Relaxed point defects in Sn5ZrZnO13 (C2/m)

Each is one defect in a periodic cell, named by the atoms that it adds and removes. Nearby atoms may have rearranged, and its site needn't be the most stable one. Unless it was free, the lattice is the bulk crystal's, which may come from another functional.

Zr in place of one O atom (O77Sn30Zn6Zr7, charge +1, atomic moments summing to 0.8 μB), loosely relaxed in r2SCAN:
120
Lattice="0 9.6417 0 -12.7446 4.8209 0.1608 3.8573 4.8209 12.2535" pbc="T T T"
Sn -0.001 9.642 0.038
O -8.918 6.438 0.435
O -8.919 12.844 0.435
O -9.134 9.64 0.575
O -1.766 3.186 1.028
O -1.766 6.456 1.027
O -1.742 9.642 1.087
O -12.079 9.642 1.206
Zn -8.442 4.819 1.293
O -12.027 6.452 1.315
Zn -8.348 8.032 1.251
Zn -8.349 11.248 1.25
O -12.028 12.831 1.315
Sn -3.027 4.821 1.446
Sn -3.01 8.042 1.528
Sn -3.01 11.242 1.528
O -4.161 3.207 2.13
O -6.67 4.821 2.075
O -4.161 6.435 2.13
O -6.652 8.071 2.144
O -6.653 11.213 2.144
O -4.115 9.642 2.233
O -9.734 8.02 2.922
Zr -11.033 9.641 2.879
O -9.735 11.263 2.923
O -9.844 14.463 2.904
Sn -5.924 6.427 3.128
Sn -5.924 12.857 3.128
O -2.119 4.822 3.243
Zr -11.243 6.425 3.221
Sn -5.887 9.642 3.239
Zr -11.243 12.859 3.221
O -2.085 8.024 3.421
O -2.084 11.262 3.421
O 0.494 3.321 3.548
O 0.493 6.32 3.549
O 0.345 9.641 3.586
O -5.293 4.821 4.293
O -7.645 6.395 4.282
O -7.685 9.642 4.318
O -7.646 12.889 4.28
Sn -1.441 3.256 4.427
Sn -1.442 6.388 4.425
O -5.25 7.999 4.373
O -5.252 11.284 4.373
Sn -1.517 9.642 4.588
Sn -8.784 7.99 4.837
Sn -8.784 11.293 4.837
Sn -8.856 14.463 4.852
O -10.13 6.438 5.073
O -10.13 12.846 5.073
O -10.151 9.642 5.153
O -0.747 8.064 5.655
O -3.261 9.642 5.677
O -0.745 11.219 5.655
O -3.293 6.29 5.808
O -3.294 12.993 5.807
Sn -4.763 14.462 6.215
Sn 1.015 4.822 6.31
Sn -4.452 8.021 6.255
Sn -4.453 11.262 6.255
O -8.121 8.034 6.74
O -8.121 11.251 6.74
O -8.108 14.463 6.743
O -5.744 6.47 6.818
O -5.656 9.641 6.779
O -5.745 12.813 6.818
Zr -1.808 4.821 6.89
O 1.464 6.583 7.308
O 1.464 12.702 7.307
O 1.238 9.642 7.357
Sn -0.046 8.018 7.557
Sn -0.046 11.266 7.556
Sn -7.4 9.642 7.864
Sn -7.472 12.85 7.922
Sn -7.472 16.076 7.922
O -1.311 6.457 8.061
O -3.679 8.024 8.136
O -1.234 9.642 8.138
O -3.679 11.258 8.136
O -1.312 12.827 8.061
O -3.606 14.462 8.073
O -9.285 9.642 8.736
O -9.251 12.884 8.898
O -9.252 16.043 8.898
O -6.821 8.045 9.016
O -6.821 11.239 9.016
O -6.775 14.463 8.998
Zr 2.291 9.643 9.208
Zr 2.264 6.389 9.259
Sn -2.977 9.641 9.251
Zr 2.263 12.897 9.258
Sn -2.998 6.469 9.353
Sn -2.998 12.812 9.353
O 0.886 8.001 9.503
O 0.885 11.284 9.503
O 1.061 4.822 9.677
O -4.769 9.642 10.257
O -4.774 12.883 10.32
O -2.248 14.461 10.317
O -4.775 16.042 10.319
O -2.254 8.056 10.355
O -2.254 11.226 10.356
Sn -5.924 8.044 10.893
Sn -5.924 11.24 10.893
Sn -5.969 14.463 10.924
O 3.154 6.4 11.133
Zn -0.476 8.007 11.113
O 3.069 9.642 11.129
Zn -0.476 11.273 11.115
O 3.154 12.885 11.132
Zn -0.438 14.46 11.054
O -7.192 12.845 11.34
O -7.192 16.08 11.34
O -7.157 9.642 11.391
O 0.023 9.64 11.906
O -0.023 6.408 11.995
O -0.023 12.872 11.997
Sn 3.802 8.015 12.209
Sn 3.802 11.27 12.208

Zr in place of one O atom (O77Sn30Zn6Zr7, charge +5, atomic moments summing to 0.6 μB), relaxed in r2SCAN:
120
Lattice="0 9.6417 0 -12.7446 4.8209 0.1608 3.8573 4.8209 12.2535" pbc="T T T"
O -8.18 9.641 0.234
O -8.879 6.46 0.422
O -8.881 12.823 0.424
Zr -5.972 9.643 0.503
O -2.039 9.642 0.715
O -1.856 3.15 0.935
O -1.855 6.491 0.936
Zn -8.437 4.821 1.244
O -12.143 6.391 1.279
O -12.143 12.891 1.279
Zn -8.578 8.038 1.389
O -12.134 9.64 1.353
Zn -8.58 11.243 1.388
Sn -3.003 4.821 1.491
Sn -3.057 8.004 1.617
Sn -3.058 11.279 1.618
O -6.566 8.213 1.991
O -6.568 11.073 1.99
O -6.669 4.822 2.055
O -4.317 9.642 2.144
O -4.187 3.231 2.153
O -4.187 6.412 2.152
O -9.886 14.463 2.834
O -9.921 8.094 2.857
O -9.922 11.188 2.857
Sn -5.96 6.402 3.145
Sn -5.96 12.883 3.145
Zr -11.257 6.411 3.164
Zr -11.257 12.871 3.163
Zr -11.396 9.641 3.295
O -2.065 4.82 3.365
O -2.114 8.073 3.415
O -2.113 11.21 3.415
Sn -5.936 9.642 3.526
O 0.298 3.144 3.634
O 0.297 6.496 3.633
O 0.325 9.641 3.622
O -7.755 6.492 4.114
O -7.755 12.792 4.114
O -5.343 4.821 4.339
O -7.784 9.642 4.268
O -5.29 7.951 4.355
O -5.291 11.334 4.355
Sn -1.535 3.21 4.573
Sn -1.535 6.431 4.573
Sn -1.483 9.641 4.624
Sn -8.846 14.463 4.773
Sn -8.947 8.029 4.877
Sn -8.947 11.254 4.877
O -10.169 6.401 5.037
O -10.169 12.882 5.037
O -10.222 9.642 5.101
O -3.308 9.642 5.55
O -3.255 6.409 5.643
O -3.255 12.875 5.642
O -0.788 4.82 5.672
O -0.869 8.023 5.75
O -0.868 11.259 5.749
Sn -4.471 4.821 6.185
Sn -4.412 8.023 6.22
Sn -4.412 11.261 6.219
O -7.987 14.463 6.61
O -8.105 8.023 6.721
O -5.653 9.642 6.654
O -8.105 11.261 6.721
O -5.592 6.435 6.804
O -5.592 12.848 6.804
O 1.264 6.437 7.312
O 1.264 12.845 7.312
O 1.234 9.641 7.397
Sn -0.003 4.82 7.548
Sn -0.044 8.035 7.613
Sn -0.043 11.248 7.613
Sn -7.308 9.642 7.825
Sn -7.362 12.877 7.816
Sn -7.362 16.049 7.816
O -3.584 8.088 8.054
O -3.584 11.196 8.054
O -3.554 14.463 8.092
O -1.159 6.385 8.241
O -1.185 9.641 8.246
O -1.159 12.897 8.241
O -9.146 9.641 8.739
O -9.21 12.965 8.764
O -9.21 15.96 8.765
Zr 2.506 6.468 9.036
O -6.801 8.014 8.991
O -6.802 11.269 8.991
Zr 2.505 12.814 9.037
O -6.761 14.463 8.968
Sn -2.996 6.494 9.148
Sn -2.997 12.789 9.148
Sn -2.95 9.642 9.307
Zr 2.265 9.642 9.291
O 1.12 4.82 9.484
O 0.986 7.95 9.578
O 0.985 11.333 9.577
O -4.753 9.641 10.242
O -4.731 12.854 10.21
O -4.731 16.069 10.211
O -2.259 7.994 10.339
O -2.259 11.29 10.339
Sn -5.833 14.461 10.82
Sn -5.888 8.033 10.875
Sn -5.888 11.249 10.874
O 3.153 6.438 11.041
O 3.154 12.843 11.04
Zn -0.489 7.996 11.113
O 3.153 9.641 11.147
Zn -0.488 11.293 11.112
Zn 0.537 14.465 11.244
O -7.124 9.641 11.357
O -7.044 12.912 11.483
O -7.044 16.011 11.482
O 0.007 9.645 11.934
O -0.532 13.052 12.149
Sn 3.85 8.03 12.242
Sn 3.85 11.251 12.242
O -0.53 15.876 12.151
Sn -8.9 9.64 12.32

Zr in place of one Zn atom (O78Sn30Zn5Zr7, charge +2), loosely relaxed in r2SCAN:
120
Lattice="0 9.6417 0 -12.7446 4.8209 0.1608 3.8573 4.8209 12.2535" pbc="T T T"
Sn 0.007 9.642 0.024
O -8.83 6.448 0.374
O -8.929 9.639 0.409
O -8.83 12.83 0.374
O -1.727 3.215 1.071
O -1.727 6.429 1.071
O -1.723 9.643 1.085
O -12.023 6.433 1.318
Zn -8.397 8.091 1.318
O -12.017 9.641 1.259
Zn -8.396 11.186 1.32
O -12.023 12.849 1.318
Zr -8.495 4.819 1.361
Sn -2.98 4.822 1.54
Sn -2.982 8.037 1.543
Sn -2.981 11.249 1.543
O -6.63 4.82 2.063
O -6.643 8.016 2.107
O -6.642 11.266 2.107
O -4.128 3.215 2.195
O -4.128 6.429 2.195
O -4.124 9.643 2.2
O -9.89 7.989 2.844
O -9.891 11.292 2.844
O -9.915 14.462 2.823
Zr -11.227 9.639 3.148
Sn -5.876 6.453 3.219
Sn -5.913 9.641 3.168
Sn -5.875 12.83 3.22
Zr -11.381 6.461 3.279
Zr -11.381 12.821 3.28
O -2.135 4.82 3.446
O -2.09 8.031 3.435
O -2.091 11.252 3.435
O 0.305 3.272 3.623
O 0.305 6.366 3.623
O 0.296 9.641 3.646
O -7.756 6.388 4.12
O -7.756 12.894 4.121
O -7.72 9.642 4.179
O -5.326 4.821 4.36
O -5.314 8.05 4.38
O -5.314 11.232 4.38
Sn -1.554 3.223 4.594
Sn -1.554 6.417 4.594
Sn -1.567 9.641 4.602
Sn -8.869 8.027 4.773
Sn -8.869 11.256 4.773
Sn -8.899 14.462 4.864
O -10.175 6.418 5.046
O -10.147 9.641 5.014
O -10.176 12.864 5.046
O -3.298 6.433 5.649
O -3.298 12.85 5.648
O -0.854 4.82 5.723
O -0.798 8.028 5.688
O -3.286 9.642 5.673
O -0.798 11.254 5.688
Sn -4.475 8.036 6.245
Sn -4.475 11.247 6.246
Sn -4.464 14.463 6.238
O -8.094 8.012 6.643
O -8.095 11.272 6.644
O -8.099 14.463 6.697
O -5.671 6.423 6.775
O -5.671 9.642 6.781
O -5.671 12.86 6.775
O 1.251 6.424 7.341
O 1.258 9.642 7.332
O 1.251 12.859 7.342
Sn -0.044 4.821 7.585
Sn -0.033 8.034 7.576
Sn -0.033 11.249 7.576
Sn -7.451 9.642 7.763
Sn -7.411 12.856 7.831
Sn -7.411 16.07 7.831
O -3.64 8.037 8.099
O -1.205 9.641 8.134
O -3.64 11.246 8.1
O -3.62 14.463 8.087
O -1.205 6.434 8.154
O -1.205 12.849 8.154
O -9.26 9.642 8.747
O -9.244 12.846 8.772
O -9.244 16.08 8.771
O -6.848 8.061 8.949
O -6.849 11.222 8.949
O -6.834 14.463 8.985
Sn -2.955 6.428 9.249
Zr 2.326 6.427 9.214
Sn -2.949 9.642 9.241
Zr 2.344 9.643 9.196
Sn -2.955 12.857 9.249
Zr 2.325 12.857 9.215
O 0.965 4.821 9.536
O 0.97 8.04 9.531
O 0.97 11.244 9.531
O -4.769 12.852 10.222
O -4.769 16.072 10.222
O -2.238 8.039 10.319
O -4.742 9.641 10.285
O -2.238 11.245 10.319
O -2.239 14.463 10.319
Sn -5.927 8.021 10.778
Sn -5.927 11.261 10.779
Sn -5.912 14.461 10.853
O 3.182 6.41 11.111
Zn -0.477 8.039 11.135
O 3.158 9.642 11.102
Zn -0.477 11.255 11.135
O 3.183 12.874 11.112
Zn -0.491 14.468 11.153
O -7.138 12.835 11.355
O -7.137 16.088 11.355
O -7.059 9.641 11.47
O 0.041 6.434 11.992
O 0.009 9.647 12.006
O 0.041 12.86 11.993
Sn 3.852 8.03 12.242
Sn 3.852 11.252 12.242

Sn in place of one O atom (O77Sn31Zn6Zr6, charge +2), loosely relaxed in r2SCAN:
120
Lattice="0 9.6417 0 -12.7446 4.8209 0.1608 3.8573 4.8209 12.2535" pbc="T T T"
Sn -5.891 9.645 0.188
O -8.813 9.64 0.39
O -8.983 6.435 0.453
O -8.982 12.845 0.454
O -1.916 9.64 0.806
O -1.804 3.179 1.001
O -1.804 6.461 1
Zn -8.421 4.82 1.241
O -12.117 6.395 1.266
O -12.094 9.641 1.307
O -12.116 12.883 1.265
Zn -8.561 8.024 1.376
Zn -8.559 11.254 1.375
Sn -3.015 4.82 1.499
Sn -3.034 8.004 1.601
Sn -3.034 11.278 1.601
O -6.685 4.821 2.079
O -6.66 8.123 2.066
O -4.275 9.642 2.1
O -6.657 11.162 2.061
O -4.184 3.228 2.153
O -4.185 6.413 2.152
O -9.916 8.067 2.897
O -9.916 11.215 2.897
O -9.881 14.463 2.855
Zr -11.248 12.869 3.15
Zr -11.25 6.414 3.152
Sn -5.974 6.427 3.154
Zr -11.357 9.641 3.242
Sn -5.972 12.858 3.157
O -2.077 4.821 3.367
O -2.106 8.073 3.409
Sn -5.977 9.644 3.37
O -2.106 11.21 3.409
O 0.299 3.163 3.592
O 0.3 6.479 3.591
O 0.329 9.64 3.599
O -7.751 6.469 4.194
O -7.753 12.817 4.191
O -5.337 4.823 4.31
O -5.281 8.006 4.341
O -7.767 9.642 4.324
O -5.282 11.279 4.346
Sn -1.525 3.211 4.549
Sn -1.524 6.431 4.549
Sn -1.479 9.641 4.602
Sn -8.87 14.464 4.807
Sn -8.944 8.029 4.881
Sn -8.943 11.255 4.88
O -10.193 12.879 5.05
O -10.194 6.404 5.051
O -10.233 9.642 5.09
O -0.769 4.821 5.643
O -3.257 6.426 5.581
O -3.253 9.644 5.607
O -3.258 12.862 5.581
O -0.822 8.022 5.704
O -0.823 11.26 5.703
Sn -4.472 4.823 6.144
Sn -4.398 8.026 6.214
Sn -4.395 11.262 6.222
O -8.018 14.463 6.641
O -5.631 6.454 6.72
O -8.152 8.029 6.749
O -5.613 9.643 6.701
O -8.147 11.256 6.745
O -5.629 12.835 6.722
O 1.31 6.433 7.279
O 1.315 12.849 7.277
O 1.26 9.64 7.362
Sn 0.013 4.819 7.523
Sn -0.026 8.031 7.577
Sn -0.026 11.249 7.575
Sn -7.292 9.642 7.81
Sn -7.336 12.875 7.811
Sn -7.336 16.051 7.81
O -3.606 14.467 7.968
O -3.572 8.026 8.068
O -3.566 11.267 8.076
O -1.133 6.397 8.165
O -1.173 9.639 8.187
O -1.129 12.882 8.16
O -9.103 9.644 8.777
O -9.179 12.965 8.771
O -9.178 15.958 8.773
O -6.735 14.463 8.949
Zr 2.524 6.468 9.005
O -6.769 8.021 8.959
O -6.77 11.262 8.958
Zr 2.528 12.818 8.998
Sn -2.962 6.387 9.21
Sn -2.948 12.908 9.236
Sn -2.947 9.644 9.262
Zr 2.284 9.64 9.266
O 1.147 4.82 9.426
O 1.013 7.959 9.526
O 1.017 11.323 9.524
O -4.741 9.64 10.248
O -4.768 12.858 10.243
O -4.76 16.061 10.245
O -2.221 8.008 10.307
O -2.216 11.262 10.314
Sn -5.889 8.027 10.86
Sn -5.891 11.252 10.859
Sn -5.915 14.459 10.868
O 3.101 6.42 11.04
O 3.103 12.859 11.038
Zn -0.448 8.005 11.069
O 3.112 9.64 11.142
Zn -0.444 11.275 11.069
Zn 0.721 14.46 11.241
O -7.149 9.639 11.3
O -7.17 12.858 11.356
O -7.166 16.063 11.354
O 0.06 9.64 11.915
O -0.21 6.325 12.065
O -0.208 12.956 12.065
Sn 3.828 8.022 12.229
Sn 3.829 11.258 12.227
Sn -8.884 9.639 12.321

Sn in place of one O atom (O77Sn31Zn6Zr6, charge +4), loosely relaxed in r2SCAN:
120
Lattice="0 9.6417 0 -12.7446 4.8209 0.1608 3.8573 4.8209 12.2535" pbc="T T T"
Sn -5.889 9.642 0.202
O -8.691 9.64 0.342
O -8.954 6.443 0.436
O -8.953 12.838 0.437
O -1.921 9.642 0.817
O -1.805 3.181 1.007
O -1.805 6.461 1.008
Zn -8.457 4.82 1.251
O -12.11 6.402 1.283
O -12.082 9.64 1.323
O -12.11 12.879 1.284
Zn -8.579 8.03 1.377
Zn -8.579 11.249 1.377
Sn -3.008 4.821 1.501
Sn -3.031 8.003 1.625
Sn -3.032 11.281 1.625
O -6.69 4.821 2.047
O -6.631 8.168 1.982
O -6.632 11.117 1.981
O -4.293 9.642 2.092
O -4.177 3.234 2.166
O -4.177 6.409 2.166
O -9.928 8.068 2.897
O -9.929 11.214 2.897
O -9.898 14.462 2.859
Sn -5.98 6.42 3.112
Sn -5.98 12.864 3.112
Zr -11.259 6.415 3.188
Zr -11.259 12.868 3.189
Zr -11.357 9.641 3.27
O -2.088 4.821 3.403
O -2.116 8.062 3.446
Sn -5.982 9.643 3.359
O -2.116 11.221 3.445
O 0.296 3.165 3.646
O 0.296 6.475 3.646
O 0.316 9.641 3.644
O -7.749 6.476 4.152
O -7.749 12.807 4.152
O -5.352 4.821 4.32
O -5.307 7.986 4.315
O -7.769 9.642 4.291
O -5.306 11.298 4.314
Sn -1.529 3.216 4.586
Sn -1.529 6.425 4.587
Sn -1.485 9.642 4.634
Sn -8.852 14.462 4.792
Sn -8.937 8.029 4.874
Sn -8.938 11.254 4.874
O -10.171 6.401 5.063
O -10.216 9.641 5.108
O -10.172 12.882 5.063
O -3.299 9.641 5.557
O -0.818 4.82 5.718
O -3.255 6.411 5.667
O -3.255 12.873 5.666
O -0.873 8.02 5.771
O -0.873 11.263 5.77
Sn -4.475 4.821 6.162
Sn -4.444 8.036 6.163
Sn -4.442 11.248 6.162
O -7.983 14.463 6.629
O -8.104 8.016 6.727
O -5.659 9.643 6.652
O -8.106 11.267 6.728
O -5.576 6.431 6.812
O -5.577 12.853 6.811
O 1.243 6.432 7.319
O 1.242 12.85 7.321
O 1.229 9.642 7.391
Sn -0.023 4.821 7.586
Sn -0.042 8.03 7.626
Sn -0.043 11.253 7.626
Sn -7.307 9.642 7.814
Sn -7.353 12.877 7.823
Sn -7.353 16.049 7.824
O -3.611 8.128 8.017
O -3.611 11.155 8.016
O -1.186 9.641 8.249
O -3.528 14.462 8.15
O -1.183 6.384 8.294
O -1.182 12.9 8.295
O -9.132 9.641 8.742
O -9.197 12.956 8.767
O -9.198 15.97 8.768
Zr 2.505 6.46 9.042
O -6.766 8.02 8.97
O -6.768 11.263 8.97
Zr 2.503 12.824 9.045
O -6.734 14.463 8.966
Sn -3.054 6.551 9.104
Sn -3.054 12.731 9.104
Sn -2.947 9.643 9.312
Zr 2.285 9.64 9.28
O 1.132 4.821 9.463
O 1.001 7.961 9.553
O 1.001 11.321 9.553
O -4.714 12.866 10.238
O -4.713 16.058 10.238
O -2.251 7.987 10.318
O -4.745 9.641 10.252
O -2.251 11.298 10.319
Sn -5.901 8.03 10.871
Sn -5.901 11.251 10.871
Sn -5.896 14.462 10.868
O 3.116 6.422 11.054
Zn -0.449 7.991 11.1
O 3.129 9.641 11.149
Zn -0.45 11.298 11.102
O 3.116 12.859 11.055
O -7.148 9.64 11.314
Zn 0.741 14.466 11.298
O -7.135 12.868 11.372
O -7.135 16.055 11.372
O 0.013 9.644 11.933
O -0.24 6.317 12.099
O -0.24 12.971 12.099
Sn 3.839 8.027 12.243
Sn 3.839 11.254 12.244
Sn -8.877 9.641 12.349

Sn in place of one O atom (O77Sn31Zn6Zr6, charge +6), loosely relaxed in r2SCAN:
120
Lattice="0 9.6417 0 -12.7446 4.8209 0.1608 3.8573 4.8209 12.2535" pbc="T T T"
O -8.048 9.64 0.215
O -8.867 6.468 0.42
O -8.864 12.813 0.419
Sn -5.9 9.641 0.619
O -2.047 9.641 0.712
O -1.873 3.144 0.914
O -1.873 6.498 0.914
Zn -8.453 4.819 1.243
O -12.145 6.394 1.274
O -12.145 12.887 1.274
Zn -8.549 8.039 1.394
O -12.141 9.641 1.351
Zn -8.55 11.239 1.394
Sn -3.014 4.821 1.472
Sn -3.055 8.009 1.634
Sn -3.055 11.275 1.632
O -6.679 4.822 2.045
O -6.604 8.222 2.044
O -6.603 11.062 2.043
O -4.2 3.225 2.131
O -4.2 6.418 2.132
O -4.297 9.641 2.188
O -9.888 14.463 2.831
O -9.919 8.096 2.854
O -9.92 11.188 2.854
Sn -5.974 6.399 3.13
Sn -5.974 12.887 3.129
Zr -11.255 6.412 3.161
Zr -11.255 12.871 3.161
Zr -11.388 9.642 3.291
O -2.078 4.821 3.365
O -2.106 8.063 3.425
O -2.107 11.22 3.424
O 0.301 3.146 3.639
O 0.301 6.495 3.64
Sn -5.961 9.641 3.563
O 0.324 9.642 3.624
O -7.757 6.493 4.125
O -7.757 12.791 4.123
O -5.342 4.821 4.328
O -5.294 7.933 4.343
O -7.795 9.642 4.319
O -5.295 11.35 4.341
Sn -1.527 3.215 4.579
Sn -1.527 6.426 4.58
Sn -1.475 9.642 4.629
Sn -8.849 14.463 4.772
Sn -8.965 8.028 4.888
Sn -8.965 11.257 4.888
O -10.176 6.396 5.04
O -10.176 12.887 5.041
O -10.238 9.642 5.109
O -3.324 9.641 5.503
O -0.8 4.821 5.691
O -3.244 6.403 5.675
O -3.245 12.88 5.674
O -0.887 8.023 5.773
O -0.886 11.26 5.772
Sn -4.477 4.821 6.17
Sn -4.424 8.03 6.176
Sn -4.425 11.253 6.175
O -5.679 9.641 6.605
O -7.967 14.463 6.605
O -8.111 8.017 6.733
O -8.109 11.267 6.731
O -5.56 6.433 6.844
O -5.559 12.85 6.844
O 1.248 6.438 7.314
O 1.249 12.846 7.314
O 1.23 9.642 7.402
Sn -0.004 4.821 7.563
Sn -0.038 8.033 7.625
Sn -0.037 11.251 7.625
Sn -7.303 9.642 7.825
Sn -7.365 12.876 7.817
Sn -7.365 16.05 7.817
O -3.604 8.168 8.006
O -3.604 11.114 8.005
O -3.525 14.462 8.144
O -1.175 6.376 8.282
O -1.176 9.642 8.279
O -1.174 12.907 8.282
O -9.137 9.643 8.74
O -9.212 12.972 8.768
O -9.211 15.954 8.768
Zr 2.51 6.466 9.034
Sn -3.051 6.573 9.03
O -6.784 8.012 8.995
O -6.784 11.272 8.995
Sn -3.051 12.71 9.03
Zr 2.511 12.819 9.032
O -6.75 14.463 8.962
Sn -2.937 9.641 9.336
Zr 2.259 9.642 9.3
O 1.124 4.82 9.479
O 0.983 7.943 9.582
O 0.983 11.341 9.581
O -4.742 9.641 10.246
O -4.686 12.862 10.201
O -4.685 16.061 10.203
O -2.279 7.958 10.312
O -2.279 11.324 10.311
Sn -5.812 14.462 10.79
Sn -5.88 8.031 10.882
Sn -5.881 11.251 10.881
O 3.167 6.441 11.034
O 3.168 12.841 11.033
Zn -0.504 7.987 11.097
O 3.162 9.641 11.146
Zn -0.502 11.3 11.094
Zn 0.559 14.462 11.246
O -7.111 9.641 11.364
O -7.012 12.925 11.486
O -7.012 15.998 11.486
O -0.024 9.643 11.917
O -0.578 13.079 12.111
O -0.576 15.847 12.113
Sn -8.894 9.641 12.315
Sn -8.889 12.853 12.4
Sn -8.889 16.07 12.4

Sn in place of one O atom (O77Sn31Zn6Zr6, charge -2), loosely relaxed in r2SCAN:
120
Lattice="0 9.6417 0 -12.7446 4.8209 0.1608 3.8573 4.8209 12.2535" pbc="T T T"
O -8.924 6.424 0.394
O -8.925 12.855 0.393
O -9.22 9.639 0.622
O -1.781 3.191 1.009
O -1.78 6.449 1.014
O -12.074 9.639 1.099
O -1.752 9.641 1.063
O -12.032 6.422 1.243
Zn -8.323 8.009 1.218
Zn -8.32 11.267 1.212
O -12.032 12.859 1.243
Zn -8.419 4.818 1.285
Sn -3.035 4.819 1.499
Sn -2.989 8.037 1.561
Sn -2.99 11.247 1.558
O -4.175 3.185 2.128
O -6.652 4.822 2.079
O -4.171 6.455 2.134
O -6.626 8.058 2.099
O -6.626 11.226 2.099
O -4.096 9.642 2.246
Zr -10.89 9.644 2.692
O -9.615 11.317 2.848
O -9.621 7.963 2.851
O -9.784 14.463 2.858
Zr -11.238 6.438 3.16
Sn -5.904 6.428 3.152
Sn -5.876 9.643 3.203
Zr -11.236 12.844 3.159
Sn -5.904 12.858 3.151
O 0.616 3.349 3.316
O -2.2 4.815 3.294
O 0.626 6.29 3.31
O -2.038 8.023 3.427
O -2.034 11.266 3.424
O 0.386 9.64 3.571
O -5.28 4.821 4.309
O -7.621 6.374 4.287
O -7.626 9.642 4.275
O -7.621 12.912 4.287
O -5.301 8.022 4.372
O -5.302 11.264 4.372
Sn -1.411 3.29 4.547
Sn -1.422 6.36 4.562
Sn -1.522 9.645 4.593
Sn -8.742 7.989 4.772
Sn -8.742 11.296 4.77
Sn -8.878 14.464 4.815
O -10.126 6.458 5.031
O -10.029 9.643 4.993
O -10.125 12.827 5.029
O -3.365 6.426 5.73
O -0.778 8.164 5.748
O -3.301 9.645 5.687
O -0.776 11.134 5.743
O -3.356 12.865 5.734
Sn 0.955 4.824 6.003
Sn -4.576 14.465 6.202
Sn -4.48 8.031 6.272
Sn -4.477 11.259 6.271
O -8.108 8.033 6.693
O -8.108 11.253 6.693
O -8.171 14.464 6.728
O -5.722 6.416 6.841
O -5.681 9.645 6.802
O -5.72 12.871 6.84
Sn -1.5 4.815 7.196
O 1.362 6.578 7.313
O 1.365 12.7 7.315
O 1.225 9.642 7.391
Sn -0.08 8.037 7.61
Sn -0.079 11.246 7.608
Sn -7.439 9.643 7.847
Sn -7.466 12.859 7.875
Sn -7.466 16.068 7.875
O -3.509 14.463 8.114
O -3.699 8.03 8.188
O -3.696 11.256 8.189
O -1.227 9.643 8.296
O -1.259 6.559 8.427
O -1.254 12.723 8.436
O -9.304 9.642 8.701
O -9.245 12.852 8.854
O -9.243 16.073 8.857
O -6.834 8.04 8.986
O -6.834 11.245 8.986
O -6.828 14.463 9.008
Zr 2.211 6.39 9.19
Zr 2.331 9.643 9.171
Zr 2.209 12.894 9.189
Sn -3.004 9.642 9.321
Sn -3.024 6.492 9.452
Sn -3.024 12.791 9.456
O 0.929 8.036 9.565
O 0.931 11.244 9.57
O 1.047 4.821 9.709
O -4.832 9.641 10.239
O -4.826 12.902 10.345
O -4.826 16.021 10.345
O -2.355 8.089 10.517
O -2.355 11.194 10.521
O -2.322 14.462 10.453
Sn -5.967 8.046 10.87
Sn -5.967 11.236 10.871
Sn -6.042 14.462 10.933
O 3.121 6.403 11.085
Zn -0.494 8.012 11.128
O 3.059 9.64 11.099
Zn -0.493 11.267 11.13
O 3.122 12.878 11.086
Zn -0.45 14.458 11.081
O -7.199 9.641 11.334
O -7.227 12.828 11.32
O -7.226 16.095 11.323
O -0.032 6.411 12.025
O -0.015 9.639 11.967
O -0.031 12.867 12.029
Sn 3.761 8.002 12.184
Sn 3.76 11.279 12.184
Sn 3.814 14.461 12.232
